Relaxed surfaces of Ti3Si2 (P4/mbm)

Miller indices refer to the conventional cell with roughly a = 6.7 Å, c = 3.4 Å. A slab's termination, or an adsorbate's site, needn't be the most stable one. Unless it was free, the lattice is the bulk crystal's, which may come from another functional.

A (211) slab with Ti2 beyond the crystal's formula (Si40Ti62), relaxed in r2SCAN:
102
Lattice="7.4873 0 0 1.3018 18.0255 0 0 0 27.3854" pbc="T T F"
Ti 5.687 17.208 7.653
Ti 7.146 15.239 8.35
Si 5.129 1.319 8.801
Si 6.658 7.976 8.833
Si 2.065 10.224 8.807
Si 3.457 17.045 8.827
Ti 4.666 3.812 8.99
Ti 1.591 12.731 8.991
Ti 8.335 17.615 9.202
Ti 7.292 2.715 9.334
Si 2.096 3.91 9.305
Ti 4.112 8.696 9.252
Ti 4.203 11.637 9.308
Si 6.487 12.928 9.289
Ti 4.578 14.7 9.321
Ti 7.598 5.538 9.352
Si 5.121 6.284 9.425
Si 2.009 15.232 9.358
Ti 2.661 1.374 9.693
Ti 7.043 10.377 9.691
Ti 1.27 8.204 10.313
Ti 5.705 17.166 10.342
Ti 3.112 5.844 10.978
Ti 7.508 14.859 11.044
Si 0.617 1.038 11.146
Si 3.555 3.28 11.202
Si 5.023 10.071 11.193
Si 7.964 12.295 11.208
Ti 5.546 1.688 11.41
Ti 5.815 4.664 11.431
Ti 2.467 10.7 11.406
Ti 2.744 13.664 11.415
Ti 6.062 7.677 11.486
Ti 2.963 16.66 11.469
Si 0.564 6.091 11.717
Si 3.499 8.281 11.705
Si 7.908 17.301 11.747
Ti 1.042 3.477 11.806
Ti 5.447 12.498 11.81
Si 4.946 15.09 11.751
Ti 2.839 1.174 12.592
Ti 7.235 10.2 12.603
Ti 1.554 7.916 13.31
Ti 5.945 16.917 13.327
Si 6.57 3.084 13.399
Si 2.068 5.329 13.407
Si 3.48 12.093 13.399
Si 6.458 14.331 13.421
Ti 0.119 0.677 13.728
Ti 4.03 3.723 13.657
Ti 4.272 6.71 13.672
Ti 4.498 9.686 13.729
Ti 0.953 12.739 13.656
Ti 1.18 15.715 13.713
Si 5.067 1.316 13.986
Si 6.481 8.094 13.964
Si 1.971 10.333 13.986
Si 3.383 17.096 13.978
Ti 6.994 5.509 14.058
Ti 3.898 14.509 14.075
Ti 1.311 3.226 14.793
Ti 5.704 12.226 14.782
Ti 3.108 0.923 15.58
Si 5.031 5.125 15.638
Si 7.993 7.336 15.634
Ti 7.492 9.927 15.576
Si 1.953 14.144 15.68
Si 4.887 16.334 15.668
Ti 2.489 5.766 15.916
Ti 6.877 14.748 15.9
Ti 6.091 2.712 15.976
Ti 2.708 8.761 15.97
Ti 2.985 11.725 15.979
Ti 7.124 17.761 15.954
Si 0.595 1.12 16.183
Si 3.533 3.362 16.239
Si 4.975 10.131 16.177
Si 7.916 12.354 16.193
Ti 5.432 7.566 16.342
Ti 2.339 16.581 16.407
Ti 7.234 5.259 17.044
Ti 4.182 14.221 17.072
Ti 1.489 3.026 17.693
Ti 5.896 12.049 17.694
Si 3.442 7.193 18.027
Si 7.818 16.141 17.96
Ti 5.341 16.887 18.034
Si 2.054 0.49 18.081
Ti 4.346 1.684 18.052
Ti 0.874 7.725 18.064
Si 6.452 9.497 18.097
Ti 1.249 10.788 18.077
Ti 1.34 13.73 18.133
Ti 4.604 4.81 18.184
Ti 6.972 0.587 18.396
Ti 3.86 9.694 18.394
Si 6.509 3.081 18.584
Si 1.994 5.38 18.558
Si 3.387 12.202 18.578
Si 6.281 14.449 18.553
Ti 5.794 7.186 19.036
Ti 7.253 5.217 19.733

A (211) slab with Si6 beyond the crystal's formula (Si24Ti27), relaxed in r2SCAN:
51
Lattice="7.4873 0 0 -3.0928 9.0128 0 0 0 25.9148" pbc="T T F"
Si 7.262 0.299 7.962
Si -0.68 3.969 8.044
Si 3.731 1.826 8.109
Ti 1.241 2.435 8.476
Ti 1.406 5.522 8.51
Si -1.11 6.227 8.521
Si 3.699 6.811 8.52
Ti 1.78 8.475 8.596
Si 2.25 0.051 8.714
Ti 4.264 4.277 8.896
Ti 5.932 1.998 9.498
Si 2.204 3.938 10.379
Ti -2.807 8.755 10.427
Si 5.091 6.186 10.543
Ti 3.186 1.527 10.743
Ti -0.382 4.58 10.654
Ti -0.121 7.543 10.668
Si 0.658 2.186 10.996
Ti 2.603 6.385 11.036
Si 2.093 8.97 11.012
Ti 4.398 4.069 11.831
Ti 6.197 1.79 12.583
Si 0.639 5.977 12.658
Si 3.593 8.213 12.713
Ti 1.424 0.59 12.957
Ti 1.651 3.577 12.956
Ti -1.896 6.616 12.959
Si 3.649 1.98 13.202
Si -0.883 4.216 13.257
Ti 1.045 8.403 13.332
Ti 2.845 6.124 14.083
Si 5.15 1.223 14.903
Ti 4.64 3.809 14.879
Si -0.902 8.007 14.919
Ti -0.124 2.65 15.246
Ti 4.057 8.667 15.171
Ti 0.138 5.614 15.261
Si 2.152 4.007 15.372
Ti 2.562 1.438 15.488
Si 5.038 6.255 15.536
Ti 1.311 8.195 16.416
Ti 2.979 5.917 17.018
Si 0.598 1.13 17.201
Ti 5.463 1.719 17.319
Si 3.544 3.382 17.395
Si 0.865 3.966 17.394
Ti 5.837 4.671 17.405
Ti -1.486 7.759 17.439
Si 3.512 8.367 17.806
Si 0.436 6.224 17.87
Si 3.073 0.881 17.953
